Relaxed structures from a DFT study of Sc on Si's site next to interstitial H in SiC (P63mc); 4H polytype

They can include metastable forms, forms that only their symmetry keeps from distorting, and reference structures, such as a clean host or a free molecule. Many lattices were held, and may come from another functional. Learned potentials proposed many of the starting structures, and made any amorphous part.

A supercell with the defect (48 C, 1 H, 1 Sc and 47 Si atoms), relaxed in r2SCAN:
97
Lattice="9.2337 5.3311 0 -9.2337 5.3311 0 0 5.3311 10.0772" pbc="T T T"
Si -1.539 2.659 0.003
Si 6.151 5.325 -0.001
Si 0.005 10.657 -0.001
C -1.54 2.645 1.924
C 1.549 2.667 1.876
C -6.158 5.331 1.89
C -3.096 5.335 1.867
C 0.017 5.334 1.866
C 3.079 5.331 1.891
C 6.154 5.316 1.877
C -4.626 7.996 1.885
C -1.539 7.99 1.892
C 1.547 7.997 1.886
C 4.605 7.998 1.876
C 0.001 10.648 1.878
Si -1.538 4.447 2.403
Si 0.044 1.746 2.519
Si -4.621 4.436 2.513
Si 1.544 4.437 2.513
Si 4.615 4.437 2.523
Si -6.153 7.105 2.524
Si -3.094 7.12 2.51
Si 0.017 7.12 2.51
Si 3.076 7.106 2.525
Si 6.112 7.076 2.518
Si -1.539 9.772 2.518
Si 1.542 9.77 2.524
H -1.542 5.831 3.854
C -1.538 4.83 4.262
C 5.992 7.012 4.349
C 1.547 4.431 4.412
C -6.125 7.101 4.417
C -3.102 7.147 4.423
C 0.026 7.147 4.423
C 3.046 7.102 4.418
C -4.633 9.754 4.416
C -1.539 9.78 4.412
C 1.555 9.758 4.416
C 4.611 9.761 4.412
C 0.162 12.347 4.35
Sc 7.691 8.105 4.913
Si 3.084 5.331 5.038
Si -7.668 7.971 5.034
Si -4.627 8.012 5.047
Si -1.539 8.021 5.049
Si 1.55 8.013 5.047
Si 4.588 7.971 5.035
Si -3.099 10.653 5.032
Si 0.02 10.656 5.032
Si 3.071 10.662 5.038
Si -3.168 5.39 5.073
Si 0.09 5.391 5.072
C 0.004 5.33 6.937
C -4.618 7.999 6.934
C -1.54 7.999 6.932
C 1.539 7.999 6.934
C 4.613 7.996 6.925
C -6.158 10.663 6.925
C -3.08 10.661 6.926
C 0 10.662 6.926
C 3.079 10.663 6.925
C 6.15 10.662 6.938
C 1.542 13.328 6.925
C -1.539 13.336 7.051
Si -1.54 6.225 7.56
Si 1.546 6.226 7.566
Si -6.159 8.888 7.557
Si -3.08 8.89 7.56
Si -0.001 8.89 7.561
Si 3.079 8.888 7.558
Si 6.158 8.874 7.575
Si -4.618 11.553 7.552
Si -1.54 11.563 7.559
Si 1.538 11.553 7.552
Si 4.607 11.557 7.566
Si -0.004 14.205 7.574
C -6.156 8.891 9.449
C 3.077 8.892 9.449
C -4.623 11.556 9.445
C 1.543 11.556 9.445
C -1.54 6.216 9.456
C 1.54 6.223 9.455
C -3.078 8.883 9.458
C -0.002 8.883 9.457
C 6.141 8.889 9.467
C -1.54 11.538 9.461
C 4.614 11.554 9.456
C 0.013 14.221 9.467
Si -4.622 8 10.07
Si 1.544 8 10.07
Si 4.611 8 10.074
Si -6.156 10.664 10.075
Si -3.087 10.666 10.06
Si 0.009 10.666 10.059
Si 3.078 10.664 10.075
Si -1.539 13.325 10.065
Si 1.545 13.331 10.074

A supercell with the defect (48 C, 1 H, 1 Sc and 47 Si atoms), relaxed in HSE06:
97
Lattice="9.2337 5.3311 0 -9.2337 5.3311 0 0 5.3311 10.0772" pbc="T T T"
Si -1.539 2.658 0.003
Si 0.005 10.657 -0.001
C -1.54 2.644 1.924
C 1.55 2.667 1.876
C -6.158 5.33 1.89
C -3.096 5.335 1.867
C 0.018 5.334 1.867
C 3.079 5.331 1.891
C 6.154 5.315 1.877
C -4.626 7.995 1.886
C -1.539 7.99 1.891
C 1.547 7.996 1.886
C 4.605 7.998 1.875
C 0.001 10.647 1.878
Si -1.538 4.448 2.401
Si 0.045 1.745 2.518
Si -4.622 4.436 2.513
Si 1.545 4.436 2.514
Si 4.615 4.437 2.523
Si -6.154 7.105 2.525
Si -3.094 7.12 2.51
Si 0.017 7.119 2.51
Si 3.076 7.105 2.525
Si 6.111 7.075 2.517
Si -1.539 9.771 2.519
Si 1.542 9.77 2.524
H -1.541 5.839 3.852
C -1.538 4.834 4.26
C 5.993 7.013 4.35
C 1.547 4.431 4.412
C -6.123 7.101 4.417
C -3.101 7.147 4.423
C 0.025 7.147 4.423
C 3.045 7.102 4.418
C -4.633 9.754 4.416
C -1.539 9.779 4.413
C 1.555 9.757 4.416
C 4.61 9.76 4.413
C 0.162 12.348 4.35
Sc 7.691 8.106 4.912
Si 3.084 5.331 5.038
Si -7.666 7.97 5.034
Si -4.627 8.012 5.047
Si -1.539 8.02 5.049
Si 1.55 8.013 5.047
Si 4.587 7.97 5.034
Si -3.099 10.652 5.031
Si 0.02 10.655 5.032
Si 3.071 10.662 5.038
Si -3.169 5.392 5.073
Si 0.092 5.392 5.071
C 0.005 5.33 6.937
C -4.618 7.999 6.934
C -1.54 7.999 6.932
C 1.539 7.999 6.935
C 4.612 7.996 6.926
C -6.158 10.663 6.925
C -3.08 10.661 6.926
C 0 10.662 6.927
C 3.079 10.663 6.925
C 6.15 10.662 6.938
C 1.542 13.328 6.925
C -1.539 13.337 7.05
Si -1.54 6.224 7.56
Si 1.546 6.226 7.566
Si -6.159 8.888 7.557
Si -3.08 8.89 7.56
Si -0.001 8.89 7.561
Si 3.079 8.888 7.558
Si 6.157 8.874 7.576
Si -4.618 11.553 7.552
Si -1.54 11.563 7.56
Si 1.538 11.553 7.552
Si 4.607 11.557 7.566
Si -0.003 14.205 7.576
C -6.156 8.892 9.449
C 3.077 8.892 9.449
C -4.623 11.556 9.445
C 1.544 11.556 9.445
C -1.54 6.216 9.456
C 1.539 6.223 9.456
C -3.078 8.883 9.458
C -0.002 8.883 9.458
C 6.141 8.889 9.468
C -1.54 11.538 9.462
C 4.614 11.554 9.456
C 0.013 14.221 9.468
Si -4.623 8 10.069
Si 1.544 8 10.07
Si 4.611 8 10.075
Si -6.156 10.664 10.075
Si -3.087 10.666 10.059
Si 0.009 10.666 10.059
Si 3.078 10.664 10.075
Si 6.151 10.656 10.076
Si -1.539 13.325 10.064
Si 1.545 13.331 10.075

A supercell with the defect (48 C, 1 H, 1 Sc and 47 Si atoms), relaxed in PBEsol:
97
Lattice="9.2337 5.3311 0 -9.2337 5.3311 0 0 5.3311 10.0772" pbc="T T T"
Si -1.539 2.658 0.003
C -1.54 2.642 1.922
C 1.548 2.667 1.877
C -6.158 5.33 1.891
C -3.097 5.335 1.867
C 0.019 5.334 1.866
C 3.08 5.331 1.892
C 6.155 5.314 1.878
C -4.626 7.995 1.886
C -1.539 7.989 1.891
C 1.548 7.996 1.887
C 4.606 7.998 1.876
C 0 10.647 1.879
Si -1.538 4.446 2.4
Si 0.041 1.746 2.519
Si -4.622 4.436 2.514
Si 1.545 4.436 2.514
Si 4.616 4.438 2.524
Si -6.155 7.105 2.526
Si -3.094 7.118 2.51
Si 0.017 7.118 2.51
Si 3.077 7.105 2.526
Si 6.115 7.076 2.517
Si -1.539 9.77 2.519
Si 1.541 9.77 2.525
H -1.543 5.859 3.846
C -1.538 4.836 4.258
C 1.55 4.43 4.412
C 6.001 7.016 4.353
C -6.126 7.101 4.417
C -3.101 7.146 4.422
C 0.026 7.146 4.422
C 3.047 7.103 4.418
C -4.631 9.755 4.416
C -1.538 9.777 4.413
C 1.553 9.76 4.417
C 4.609 9.759 4.412
C 0.154 12.351 4.354
Sc 7.69 8.118 4.908
Si 3.085 5.332 5.038
Si -7.67 7.973 5.036
Si -4.627 8.013 5.048
Si -1.539 8.018 5.05
Si 1.55 8.013 5.048
Si 4.589 7.972 5.037
Si -3.095 10.652 5.034
Si 0.016 10.656 5.034
Si 3.07 10.662 5.038
Si -3.17 5.389 5.074
Si 0.092 5.389 5.073
C 0.005 5.329 6.939
C -4.617 7.999 6.935
C -1.54 7.998 6.932
C 1.538 7.999 6.935
C 4.612 7.996 6.926
C -6.158 10.662 6.926
C -3.079 10.66 6.926
C 0 10.661 6.927
C 3.078 10.662 6.926
C 6.15 10.661 6.94
C 1.542 13.328 6.926
C -1.539 13.335 7.04
Si -1.54 6.223 7.56
Si 1.546 6.225 7.567
Si -6.159 8.888 7.558
Si -3.08 8.889 7.561
Si -0.001 8.889 7.561
Si 3.078 8.888 7.558
Si 6.156 8.873 7.573
Si -4.618 11.553 7.552
Si -1.54 11.562 7.556
Si 1.538 11.553 7.552
Si 4.606 11.557 7.567
Si -0.003 14.204 7.572
C -6.156 8.891 9.449
C 3.077 8.891 9.45
C -4.624 11.556 9.445
C 1.544 11.556 9.445
C -1.54 6.216 9.456
C 1.539 6.223 9.456
C -3.078 8.882 9.458
C -0.002 8.882 9.457
C 6.142 8.888 9.466
C -1.54 11.537 9.459
C 4.614 11.554 9.456
C 0.013 14.22 9.466
Si -4.622 8 10.07
Si 1.544 8 10.07
Si 4.611 7.999 10.075
Si -6.156 10.664 10.075
Si -3.087 10.666 10.059
Si 0.009 10.666 10.058
Si 3.078 10.664 10.076
Si 6.151 10.656 10.076
Si -1.538 13.325 10.063
Si 1.545 13.331 10.075
Si 0.004 15.987 10.076

A supercell with the defect (48 C, 1 H, 1 Sc and 47 Si atoms), relaxed in RPBE:
97
Lattice="9.2337 5.3311 0 -9.2337 5.3311 0 0 5.3311 10.0772" pbc="T T T"
Si -1.539 2.658 0.003
Si 0.005 10.656 -0.001
C -1.54 2.641 1.922
C 1.549 2.667 1.876
C -6.158 5.33 1.89
C -3.098 5.335 1.866
C 0.019 5.334 1.866
C 3.079 5.33 1.892
C 6.155 5.314 1.878
C -4.627 7.995 1.886
C -1.539 7.989 1.891
C 1.548 7.996 1.887
C 4.606 7.998 1.876
C 0 10.646 1.879
Si -1.538 4.445 2.398
Si 0.042 1.746 2.519
Si -4.622 4.436 2.513
Si 1.545 4.436 2.514
Si 4.615 4.438 2.524
Si -6.155 7.105 2.525
Si -3.094 7.119 2.511
Si 0.017 7.119 2.511
Si 3.077 7.105 2.526
Si 6.113 7.076 2.517
Si -1.539 9.77 2.519
Si 1.541 9.77 2.524
H -1.542 5.85 3.84
C -1.538 4.84 4.257
C 1.548 4.43 4.411
C 5.998 7.015 4.352
C -6.125 7.101 4.417
C -3.102 7.149 4.422
C 0.027 7.149 4.423
C 3.046 7.102 4.418
C -4.632 9.755 4.416
C -1.538 9.779 4.413
C 1.554 9.759 4.416
C 4.61 9.759 4.412
C 0.157 12.35 4.353
Sc 7.69 8.116 4.913
Si 3.084 5.332 5.038
Si -7.669 7.972 5.035
Si -4.628 8.013 5.048
Si -1.539 8.019 5.049
Si 1.551 8.014 5.048
Si 4.588 7.972 5.036
Si -3.096 10.652 5.033
Si 0.018 10.655 5.034
Si 3.071 10.662 5.038
Si -3.17 5.392 5.074
Si 0.093 5.392 5.072
C 0.004 5.329 6.938
C -4.618 7.999 6.935
C -1.54 7.998 6.932
C 1.539 7.999 6.936
C 4.612 7.996 6.926
C -6.158 10.662 6.926
C -3.079 10.661 6.926
C 0 10.661 6.927
C 3.079 10.662 6.925
C 6.151 10.66 6.94
C 1.542 13.328 6.926
C -1.539 13.335 7.048
Si -1.54 6.224 7.561
Si 1.546 6.225 7.567
Si -6.159 8.888 7.558
Si -3.08 8.889 7.561
Si -0.001 8.89 7.561
Si 3.079 8.888 7.559
Si 6.156 8.873 7.575
Si -4.618 11.553 7.552
Si -1.54 11.561 7.559
Si 1.538 11.553 7.552
Si 4.607 11.556 7.567
Si -0.002 14.204 7.575
C -6.156 8.891 9.449
C 3.077 8.891 9.45
C -4.624 11.556 9.445
C 1.544 11.556 9.445
C -1.54 6.215 9.456
C 1.539 6.223 9.456
C -3.078 8.882 9.457
C -0.002 8.882 9.457
C 6.141 8.888 9.467
C -1.54 11.537 9.461
C 4.615 11.554 9.456
C 0.013 14.22 9.467
Si -4.622 8 10.069
Si 1.544 8 10.07
Si 4.611 7.999 10.075
Si -6.156 10.664 10.075
Si -3.088 10.666 10.059
Si 0.01 10.665 10.058
Si 3.078 10.664 10.076
Si 6.151 10.656 10.076
Si -1.539 13.324 10.063
Si 1.545 13.331 10.075
